Relaxed structures from a DFT study of CoCp2 adsorbed on bare TiN(100)

They can include metastable forms and reference structures, such as a clean host or a free molecule. Learned potentials proposed many of the starting structures, and made any amorphous part.

A slab (C10CoH10N52Ti52, net moment 1.4 μB), relaxed in r2SCAN+rVV10 with the first 52 atoms held:
125
Lattice="10.77 0 0 0 10.77 0 0 0 27" pbc="T T F"
N 0 0 5
Ti 2.071 0.414 5
N 4.142 0.828 5
Ti 6.213 1.243 5
N 8.285 1.657 5
Ti 10.356 2.071 5
N 1.657 2.485 5
Ti 3.728 2.9 5
N 5.799 3.314 5
Ti 7.87 3.728 5
N 9.941 4.142 5
Ti 1.243 4.557 5
N 3.314 4.971 5
Ti 5.385 5.385 5
N 7.456 5.799 5
Ti 9.527 6.213 5
N 0.828 6.628 5
Ti 2.9 7.042 5
N 4.971 7.456 5
Ti 7.042 7.87 5
N 9.113 8.285 5
Ti 0.414 8.699 5
N 2.485 9.113 5
Ti 4.557 9.527 5
N 6.628 9.941 5
Ti 8.699 10.356 5
Ti 0 0 7.112
N 2.071 0.414 7.112
Ti 4.142 0.828 7.112
N 6.213 1.243 7.112
Ti 8.285 1.657 7.112
N 10.356 2.071 7.112
Ti 1.657 2.485 7.112
N 3.728 2.9 7.112
Ti 5.799 3.314 7.112
N 7.87 3.728 7.112
Ti 9.941 4.142 7.112
N 1.243 4.557 7.112
Ti 3.314 4.971 7.112
N 5.385 5.385 7.112
Ti 7.456 5.799 7.112
N 9.527 6.213 7.112
Ti 0.828 6.628 7.112
N 2.9 7.042 7.112
Ti 4.971 7.456 7.112
N 7.042 7.87 7.112
Ti 9.113 8.285 7.112
N 0.414 8.699 7.112
Ti 2.485 9.113 7.112
N 4.557 9.527 7.112
Ti 6.628 9.941 7.112
N 8.699 10.356 7.112
N -0.001 0.001 9.24
Ti 2.072 0.415 9.223
N 4.142 0.829 9.243
Ti 6.212 1.249 9.21
N 8.284 1.657 9.243
Ti 10.352 2.07 9.221
N 1.659 2.486 9.24
Ti 3.738 2.899 9.229
N 5.799 3.313 9.247
Ti 7.862 3.723 9.229
N 9.94 4.142 9.239
Ti 1.246 4.556 9.22
N 3.316 4.971 9.241
Ti 5.387 5.376 9.228
N 7.455 5.798 9.241
Ti 9.526 6.213 9.222
N 0.829 6.628 9.239
Ti 2.901 7.044 9.222
N 4.971 7.455 9.241
Ti 7.041 7.87 9.221
N 9.112 8.285 9.24
Ti 0.413 8.701 9.223
N 2.486 9.114 9.241
Ti 4.557 9.532 9.226
N 6.627 9.943 9.242
Ti 8.697 10.358 9.227
Ti 10.768 0.003 11.232
Ti 4.149 0.829 11.248
Ti 8.278 1.655 11.248
Ti 1.657 2.486 11.228
Ti 9.943 4.142 11.227
Ti 3.317 4.971 11.231
Ti 7.455 5.797 11.231
Ti 0.828 6.628 11.23
Ti 4.973 7.46 11.231
Ti 9.109 8.286 11.231
Ti 2.486 9.116 11.232
Ti 6.625 9.951 11.24
N 6.215 1.235 11.288
Ti 5.803 3.296 11.285
N 2.069 0.415 11.388
N 10.356 2.073 11.388
N 3.718 2.903 11.365
N 7.878 3.736 11.364
N 1.243 4.558 11.383
N 5.384 5.388 11.39
N 9.528 6.214 11.383
N 2.899 7.043 11.383
N 7.043 7.869 11.385
N 0.414 8.699 11.384
N 4.555 9.525 11.38
N 8.701 10.354 11.38
C 5.922 2.75 13.934
H 5.719 3.815 13.932
C 4.95 1.714 14.11
H 3.877 1.854 14.115
C 7.208 2.145 14.102
H 8.154 2.67 14.102
C 5.634 0.469 14.266
C 7.031 0.736 14.262
H 7.822 0.01 14.384
H 5.167 10.273 14.392
Co 6.115 1.765 15.851
H 5.63 4.226 17.25
H 3.804 2.257 17.444
H 8.068 3.101 17.441
C 5.837 3.179 17.41
C 4.876 2.137 17.502
C 7.123 2.582 17.499
C 5.568 0.903 17.718
C 6.953 1.177 17.716
H 7.747 0.455 17.832
H 5.109 10.703 17.835

A slab (C10CoH10N52Ti52, net moment 1.4 μB), relaxed in r2SCAN+rVV10 with the first 52 atoms held:
125
Lattice="10.77 0 0 0 10.77 0 0 0 27" pbc="T T F"
N 0 0 5
Ti 2.071 0.414 5
N 4.142 0.828 5
Ti 6.213 1.243 5
N 8.285 1.657 5
Ti 10.356 2.071 5
N 1.657 2.485 5
Ti 3.728 2.9 5
N 5.799 3.314 5
Ti 7.87 3.728 5
N 9.941 4.142 5
Ti 1.243 4.557 5
N 3.314 4.971 5
Ti 5.385 5.385 5
N 7.456 5.799 5
Ti 9.527 6.213 5
N 0.828 6.628 5
Ti 2.9 7.042 5
N 4.971 7.456 5
Ti 7.042 7.87 5
N 9.113 8.285 5
Ti 0.414 8.699 5
N 2.485 9.113 5
Ti 4.557 9.527 5
N 6.628 9.941 5
Ti 8.699 10.356 5
Ti 0 0 7.112
N 2.071 0.414 7.112
Ti 4.142 0.828 7.112
N 6.213 1.243 7.112
Ti 8.285 1.657 7.112
N 10.356 2.071 7.112
Ti 1.657 2.485 7.112
N 3.728 2.9 7.112
Ti 5.799 3.314 7.112
N 7.87 3.728 7.112
Ti 9.941 4.142 7.112
N 1.243 4.557 7.112
Ti 3.314 4.971 7.112
N 5.385 5.385 7.112
Ti 7.456 5.799 7.112
N 9.527 6.213 7.112
Ti 0.828 6.628 7.112
N 2.9 7.042 7.112
Ti 4.971 7.456 7.112
N 7.042 7.87 7.112
Ti 9.113 8.285 7.112
N 0.414 8.699 7.112
Ti 2.485 9.113 7.112
N 4.557 9.527 7.112
Ti 6.628 9.941 7.112
N 8.699 10.356 7.112
N 10.769 0 9.241
Ti 2.072 0.415 9.222
N 4.143 0.829 9.242
Ti 6.219 1.243 9.209
N 8.284 1.657 9.248
Ti 10.348 2.069 9.228
N 1.656 2.485 9.241
Ti 3.732 2.899 9.226
N 5.799 3.314 9.243
Ti 7.869 3.719 9.229
N 9.941 4.14 9.242
Ti 1.244 4.555 9.222
N 3.315 4.97 9.24
Ti 5.386 5.384 9.223
N 7.457 5.797 9.24
Ti 9.527 6.21 9.221
N 0.829 6.627 9.239
Ti 2.902 7.043 9.223
N 4.972 7.457 9.24
Ti 7.041 7.873 9.222
N 9.113 8.285 9.239
Ti 0.414 8.7 9.222
N 2.486 9.114 9.24
Ti 4.559 9.53 9.228
N 6.628 9.942 9.243
Ti 8.694 10.363 9.228
Ti 10.768 0.001 11.231
Ti 4.153 0.831 11.243
Ti 1.66 2.483 11.231
Ti 5.799 3.307 11.247
Ti 9.941 4.138 11.232
Ti 3.317 4.971 11.231
Ti 7.456 5.799 11.228
Ti 0.829 6.627 11.23
Ti 4.974 7.458 11.232
Ti 9.112 8.283 11.228
Ti 2.486 9.117 11.231
Ti 6.626 9.948 11.249
N 6.207 1.243 11.282
Ti 8.267 1.652 11.281
N 2.07 0.413 11.386
N 10.358 2.071 11.391
N 3.725 2.901 11.377
N 7.873 3.737 11.367
N 1.244 4.557 11.383
N 5.386 5.387 11.388
N 9.528 6.212 11.383
N 2.9 7.042 11.384
N 7.044 7.869 11.388
N 0.415 8.698 11.383
N 4.555 9.524 11.379
N 8.706 10.348 11.365
C 7.672 1.439 13.96
H 8.749 1.559 13.984
C 6.966 0.2 14.079
C 6.71 2.486 14.125
H 6.931 3.543 14.149
H 7.417 9.986 14.088
C 5.57 0.483 14.207
C 5.411 1.897 14.23
H 4.48 2.433 14.339
H 4.783 10.519 14.3
Co 6.613 1.287 15.842
H 9.05 1.449 17.357
H 7.636 9.93 17.443
C 7.231 0.159 17.502
C 7.98 1.366 17.465
C 7.057 2.444 17.537
H 7.305 3.494 17.511
C 5.848 0.492 17.66
C 5.74 1.901 17.683
H 5.032 10.56 17.725
H 4.828 2.47 17.766

A slab (C10CoH10N52Ti52, net moment 1.4 μB), relaxed in r2SCAN+rVV10 with the first 52 atoms held:
125
Lattice="10.77 0 0 0 10.77 0 0 0 27" pbc="T T F"
N 0 0 5
Ti 2.071 0.414 5
N 4.142 0.828 5
Ti 6.213 1.243 5
N 8.285 1.657 5
Ti 10.356 2.071 5
N 1.657 2.485 5
Ti 3.728 2.9 5
N 5.799 3.314 5
Ti 7.87 3.728 5
N 9.941 4.142 5
Ti 1.243 4.557 5
N 3.314 4.971 5
Ti 5.385 5.385 5
N 7.456 5.799 5
Ti 9.527 6.213 5
N 0.828 6.628 5
Ti 2.9 7.042 5
N 4.971 7.456 5
Ti 7.042 7.87 5
N 9.113 8.285 5
Ti 0.414 8.699 5
N 2.485 9.113 5
Ti 4.557 9.527 5
N 6.628 9.941 5
Ti 8.699 10.356 5
Ti 0 0 7.112
N 2.071 0.414 7.112
Ti 4.142 0.828 7.112
N 6.213 1.243 7.112
Ti 8.285 1.657 7.112
N 10.356 2.071 7.112
Ti 1.657 2.485 7.112
N 3.728 2.9 7.112
Ti 5.799 3.314 7.112
N 7.87 3.728 7.112
Ti 9.941 4.142 7.112
N 1.243 4.557 7.112
Ti 3.314 4.971 7.112
N 5.385 5.385 7.112
Ti 7.456 5.799 7.112
N 9.527 6.213 7.112
Ti 0.828 6.628 7.112
N 2.9 7.042 7.112
Ti 4.971 7.456 7.112
N 7.042 7.87 7.112
Ti 9.113 8.285 7.112
N 0.414 8.699 7.112
Ti 2.485 9.113 7.112
N 4.557 9.527 7.112
Ti 6.628 9.941 7.112
N 8.699 10.356 7.112
N 0.001 0.001 9.24
Ti 2.079 0.419 9.229
N 4.143 0.829 9.247
Ti 6.205 1.244 9.228
N 8.283 1.656 9.239
Ti 10.359 2.072 9.221
N 1.657 2.485 9.242
Ti 3.729 2.895 9.209
N 5.8 3.314 9.243
Ti 7.869 3.727 9.224
N 9.942 4.141 9.24
Ti 1.245 4.555 9.227
N 3.314 4.97 9.243
Ti 5.384 5.38 9.227
N 7.456 5.798 9.241
Ti 9.529 6.212 9.222
N 0.83 6.627 9.24
Ti 2.901 7.042 9.222
N 4.97 7.457 9.241
Ti 7.04 7.868 9.222
N 9.113 8.284 9.239
Ti 0.416 8.699 9.222
N 2.486 9.114 9.241
Ti 4.555 9.535 9.227
N 6.626 9.941 9.241
Ti 8.696 10.356 9.221
Ti -0.001 0.001 11.228
Ti 8.285 1.657 11.228
Ti 1.663 2.487 11.246
Ti 5.793 3.313 11.25
Ti 9.943 4.139 11.232
Ti 3.317 4.96 11.243
Ti 7.456 5.796 11.232
Ti 0.833 6.627 11.231
Ti 4.969 7.453 11.231
Ti 9.113 8.284 11.23
Ti 2.488 9.116 11.232
Ti 6.625 9.941 11.231
Ti 4.139 0.847 11.28
N 3.725 2.906 11.282
N 2.065 0.408 11.368
N 6.224 1.239 11.363
N 10.355 2.07 11.387
N 7.872 3.727 11.388
N 1.24 4.558 11.378
N 5.387 5.388 11.378
N 9.528 6.213 11.384
N 2.899 7.043 11.386
N 7.043 7.869 11.383
N 0.414 8.699 11.383
N 4.558 9.525 11.39
N 8.699 10.355 11.383
H 4.374 0.437 13.971
C 4.107 1.487 13.953
C 2.789 2.018 14.124
H 6.098 2.51 14.071
C 5.018 2.585 14.072
H 1.878 1.438 14.156
C 2.882 3.44 14.236
C 4.261 3.791 14.207
H 4.67 4.786 14.299
H 2.053 4.121 14.353
Co 3.889 2.524 15.84
H 4.609 0.175 17.332
H 6.252 2.305 17.422
H 2.081 1.085 17.511
C 4.31 1.205 17.45
C 2.977 1.687 17.535
C 5.175 2.331 17.488
C 3.022 3.111 17.689
C 4.377 3.507 17.663
H 4.748 4.518 17.733
H 2.168 3.763 17.786

A slab (C10CoH10N52Ti52, net moment 1.4 μB), relaxed in r2SCAN+rVV10 with the first 52 atoms held:
125
Lattice="10.77 0 0 0 10.77 0 0 0 27" pbc="T T F"
N 0 0 5
Ti 2.071 0.414 5
N 4.142 0.828 5
Ti 6.213 1.243 5
N 8.285 1.657 5
Ti 10.356 2.071 5
N 1.657 2.485 5
Ti 3.728 2.9 5
N 5.799 3.314 5
Ti 7.87 3.728 5
N 9.941 4.142 5
Ti 1.243 4.557 5
N 3.314 4.971 5
Ti 5.385 5.385 5
N 7.456 5.799 5
Ti 9.527 6.213 5
N 0.828 6.628 5
Ti 2.9 7.042 5
N 4.971 7.456 5
Ti 7.042 7.87 5
N 9.113 8.285 5
Ti 0.414 8.699 5
N 2.485 9.113 5
Ti 4.557 9.527 5
N 6.628 9.941 5
Ti 8.699 10.356 5
Ti 0 0 7.112
N 2.071 0.414 7.112
Ti 4.142 0.828 7.112
N 6.213 1.243 7.112
Ti 8.285 1.657 7.112
N 10.356 2.071 7.112
Ti 1.657 2.485 7.112
N 3.728 2.9 7.112
Ti 5.799 3.314 7.112
N 7.87 3.728 7.112
Ti 9.941 4.142 7.112
N 1.243 4.557 7.112
Ti 3.314 4.971 7.112
N 5.385 5.385 7.112
Ti 7.456 5.799 7.112
N 9.527 6.213 7.112
Ti 0.828 6.628 7.112
N 2.9 7.042 7.112
Ti 4.971 7.456 7.112
N 7.042 7.87 7.112
Ti 9.113 8.285 7.112
N 0.414 8.699 7.112
Ti 2.485 9.113 7.112
N 4.557 9.527 7.112
Ti 6.628 9.941 7.112
N 8.699 10.356 7.112
N 0 0.002 9.242
Ti 2.072 0.423 9.229
N 4.142 0.828 9.243
Ti 6.209 1.244 9.226
N 8.285 1.658 9.241
Ti 10.363 2.073 9.227
N 1.658 2.486 9.247
Ti 3.723 2.899 9.209
N 5.798 3.313 9.243
Ti 7.869 3.727 9.222
N 9.942 4.142 9.24
Ti 1.247 4.55 9.227
N 3.313 4.97 9.242
Ti 5.382 5.382 9.228
N 7.455 5.798 9.24
Ti 9.528 6.212 9.222
N 0.829 6.627 9.24
Ti 2.901 7.039 9.222
N 4.97 7.455 9.24
Ti 7.04 7.869 9.223
N 9.113 8.285 9.239
Ti 0.415 8.702 9.221
N 2.485 9.114 9.24
Ti 4.555 9.528 9.223
N 6.627 9.942 9.24
Ti 8.697 10.358 9.222
Ti 0 0.004 11.232
Ti 4.142 0.835 11.248
Ti 8.282 1.659 11.231
Ti 5.788 3.311 11.244
Ti 9.943 4.141 11.23
Ti 3.315 4.963 11.249
Ti 7.455 5.796 11.231
Ti 0.829 6.629 11.228
Ti 4.968 7.454 11.232
Ti 9.113 8.285 11.23
Ti 2.486 9.113 11.229
Ti 6.625 9.941 11.231
Ti 1.674 2.49 11.277
N 3.734 2.897 11.281
N 2.068 0.406 11.369
N 6.217 1.24 11.377
N 10.354 2.072 11.39
N 7.871 3.729 11.386
N 1.235 4.564 11.364
N 5.386 5.388 11.378
N 9.527 6.214 11.383
N 2.898 7.043 11.388
N 7.042 7.87 11.384
N 0.413 8.7 11.383
N 4.556 9.525 11.388
N 8.698 10.355 11.383
H 1.21 2.733 13.99
C 2.292 2.781 13.968
C 3.183 1.676 14.138
C 3.078 3.973 14.062
H 2.692 4.985 14.061
H 2.895 0.636 14.177
C 4.519 2.179 14.226
C 4.454 3.6 14.187
H 5.414 1.584 14.338
H 5.287 4.282 14.269
Co 3.368 2.89 15.839
H 0.933 3.047 17.359
H 2.621 5.143 17.419
H 2.41 0.803 17.532
C 2.787 1.814 17.546
C 2.006 2.997 17.465
C 2.899 4.102 17.488
C 4.23 3.603 17.649
C 4.162 2.192 17.681
H 5.127 4.2 17.706
H 4.997 1.515 17.771

A slab (C10CoH10N52Ti52, net moment 1.2 μB), relaxed in rev-vdW-DF2 with the first 52 atoms held:
125
Lattice="10.7851 0 0 0 10.7851 0 0 0 27.0378" pbc="T T F"
N 0 0 5.007
Ti 2.074 0.415 5.007
N 4.148 0.829 5.007
Ti 6.222 1.245 5.007
N 8.297 1.659 5.007
Ti 10.37 2.074 5.007
N 1.659 2.489 5.007
Ti 3.733 2.904 5.007
N 5.807 3.319 5.007
Ti 7.881 3.733 5.007
N 9.955 4.148 5.007
Ti 1.245 4.563 5.007
N 3.319 4.978 5.007
Ti 5.393 5.393 5.007
N 7.466 5.807 5.007
Ti 9.54 6.222 5.007
N 0.829 6.637 5.007
Ti 2.904 7.052 5.007
N 4.978 7.466 5.007
Ti 7.052 7.881 5.007
N 9.126 8.297 5.007
Ti 0.415 8.711 5.007
N 2.489 9.126 5.007
Ti 4.563 9.54 5.007
N 6.637 9.955 5.007
Ti 8.711 10.37 5.007
Ti 0 0 7.122
N 2.074 0.415 7.122
Ti 4.148 0.829 7.122
N 6.222 1.245 7.122
Ti 8.297 1.659 7.122
N 10.37 2.074 7.122
Ti 1.659 2.489 7.122
N 3.733 2.904 7.122
Ti 5.807 3.319 7.122
N 7.881 3.733 7.122
Ti 9.955 4.148 7.122
N 1.245 4.563 7.122
Ti 3.319 4.978 7.122
N 5.393 5.393 7.122
Ti 7.466 5.807 7.122
N 9.54 6.222 7.122
Ti 0.829 6.637 7.122
N 2.904 7.052 7.122
Ti 4.978 7.466 7.122
N 7.052 7.881 7.122
Ti 9.126 8.297 7.122
N 0.415 8.711 7.122
Ti 2.489 9.126 7.122
N 4.563 9.54 7.122
Ti 6.637 9.955 7.122
N 8.711 10.37 7.122
Ti 2.075 0.419 9.236
Ti 6.219 1.245 9.235
Ti 10.374 2.075 9.233
Ti 3.731 2.904 9.223
Ti 7.88 3.732 9.231
Ti 1.248 4.56 9.236
Ti 5.39 5.389 9.236
Ti 9.541 6.221 9.23
Ti 2.905 7.048 9.232
Ti 7.051 7.88 9.231
Ti 0.415 8.713 9.23
Ti 4.562 9.541 9.231
Ti 8.71 10.371 9.231
N 0 0.001 9.254
N 4.148 0.829 9.254
N 8.296 1.66 9.254
N 1.659 2.489 9.255
N 5.807 3.318 9.254
N 9.956 4.148 9.254
N 3.318 4.977 9.254
N 7.466 5.806 9.254
N 0.83 6.637 9.254
N 4.977 7.466 9.254
N 9.126 8.296 9.253
N 2.489 9.126 9.254
N 6.636 9.955 9.254
Ti -0.001 0.002 11.246
Ti 8.295 1.661 11.246
Ti 9.956 4.148 11.245
Ti 7.467 5.805 11.245
Ti 0.831 6.637 11.245
Ti 4.976 7.464 11.247
Ti 9.126 8.296 11.245
Ti 2.49 9.126 11.245
Ti 6.635 9.955 11.246
Ti 4.147 0.837 11.257
Ti 1.668 2.49 11.265
N 3.737 2.901 11.314
Ti 5.8 3.316 11.256
Ti 3.32 4.969 11.262
N 2.071 0.409 11.39
N 6.226 1.242 11.394
N 10.369 2.074 11.405
N 7.882 3.734 11.402
N 1.239 4.567 11.387
N 5.394 5.395 11.394
N 9.54 6.223 11.398
N 2.902 7.052 11.404
N 7.052 7.881 11.399
N 0.414 8.711 11.398
N 4.563 9.539 11.403
N 8.71 10.37 11.399
C 2.399 2.944 14.118
H 1.31 2.987 14.113
C 3.284 4.071 14.137
H 2.983 5.12 14.144
C 3.196 1.757 14.218
C 4.626 3.579 14.237
H 2.818 0.738 14.254
C 4.572 2.15 14.282
H 5.525 4.191 14.301
H 5.426 1.481 14.37
Co 3.517 2.95 15.909
C 2.2 3.101 17.544
H 1.12 3.189 17.462
H 2.889 5.239 17.51
H 2.517 0.878 17.611
C 2.938 1.88 17.621
C 3.134 4.181 17.568
C 4.327 2.206 17.703
C 4.449 3.628 17.669
H 5.378 4.191 17.7
H 5.147 1.494 17.764

A slab (C10CoH10N52Ti52, net moment 1.3 μB), relaxed in vdW-DF2 with the first 52 atoms held:
125
Lattice="11.0371 0 0 0 11.0371 0 0 0 27.6696" pbc="T T F"
N 0 0 5.124
Ti 2.122 0.424 5.124
N 4.245 0.849 5.124
Ti 6.367 1.274 5.124
N 8.491 1.698 5.124
Ti 10.613 2.122 5.124
N 1.698 2.547 5.124
Ti 3.821 2.972 5.124
N 5.943 3.396 5.124
Ti 8.065 3.821 5.124
N 10.188 4.245 5.124
Ti 1.274 4.67 5.124
N 3.396 5.094 5.124
Ti 5.519 5.519 5.124
N 7.641 5.943 5.124
Ti 9.763 6.367 5.124
N 0.849 6.792 5.124
Ti 2.972 7.217 5.124
N 5.094 7.641 5.124
Ti 7.217 8.065 5.124
N 9.339 8.491 5.124
Ti 0.424 8.915 5.124
N 2.547 9.339 5.124
Ti 4.67 9.763 5.124
N 6.792 10.188 5.124
Ti 8.915 10.613 5.124
Ti 0 0 7.288
N 2.122 0.424 7.288
Ti 4.245 0.849 7.288
N 6.367 1.274 7.288
Ti 8.491 1.698 7.288
N 10.613 2.122 7.288
Ti 1.698 2.547 7.288
N 3.821 2.972 7.288
Ti 5.943 3.396 7.288
N 8.065 3.821 7.288
Ti 10.188 4.245 7.288
N 1.274 4.67 7.288
Ti 3.396 5.094 7.288
N 5.519 5.519 7.288
Ti 7.641 5.943 7.288
N 9.763 6.367 7.288
Ti 0.849 6.792 7.288
N 2.972 7.217 7.288
Ti 5.094 7.641 7.288
N 7.217 8.065 7.288
Ti 9.339 8.491 7.288
N 0.424 8.915 7.288
Ti 2.547 9.339 7.288
N 4.67 9.763 7.288
Ti 6.792 10.188 7.288
N 8.915 10.613 7.288
Ti 10.616 2.123 9.448
Ti 3.821 2.965 9.449
Ti 8.065 3.82 9.449
Ti 9.764 6.367 9.449
Ti 2.972 7.217 9.447
Ti 7.215 8.064 9.449
Ti 0.425 8.915 9.449
Ti 8.911 10.612 9.447
N 0.001 0 9.48
Ti 2.131 0.428 9.457
N 4.245 0.849 9.482
Ti 6.358 1.274 9.456
N 8.489 1.698 9.481
N 1.698 2.547 9.478
N 5.944 3.396 9.479
N 10.189 4.244 9.481
Ti 1.275 4.668 9.453
N 3.396 5.094 9.479
Ti 5.518 5.515 9.452
N 7.641 5.942 9.481
N 0.85 6.792 9.481
N 5.093 7.642 9.483
N 9.339 8.49 9.48
N 2.548 9.34 9.482
Ti 4.668 9.773 9.456
N 6.79 10.188 9.481
Ti -0.001 0 11.513
Ti 8.491 1.697 11.514
Ti 1.699 2.549 11.521
Ti 5.942 3.397 11.521
Ti 10.188 4.243 11.517
Ti 3.398 5.088 11.518
Ti 7.641 5.942 11.517
Ti 0.852 6.791 11.517
Ti 5.092 7.639 11.517
Ti 9.34 8.49 11.516
Ti 2.548 9.339 11.516
Ti 6.791 10.187 11.516
N 2.116 0.419 11.64
Ti 4.243 0.861 11.553
N 6.375 1.273 11.642
N 3.819 2.978 11.594
N 10.612 2.121 11.657
N 8.067 3.82 11.656
N 1.273 4.67 11.652
N 5.519 5.519 11.653
N 9.764 6.367 11.653
N 2.971 7.217 11.655
N 7.217 8.065 11.653
N 0.424 8.914 11.653
N 4.67 9.761 11.661
N 8.915 10.611 11.652
H 4.384 0.324 14.43
C 4.144 1.375 14.491
H 1.903 1.379 14.618
C 2.829 1.932 14.652
H 6.158 2.348 14.671
C 5.082 2.445 14.678
C 2.956 3.352 14.837
C 4.348 3.668 14.856
H 2.142 4.05 14.954
H 4.778 4.649 14.99
Co 3.898 2.32 16.495
H 4.198 10.841 17.953
C 4.071 0.862 18.113
H 1.843 1.11 18.147
C 2.823 1.558 18.206
H 6.171 1.634 18.17
C 5.112 1.832 18.219
C 3.097 2.951 18.438
C 4.507 3.123 18.436
H 2.36 3.728 18.562
H 5.037 4.053 18.564
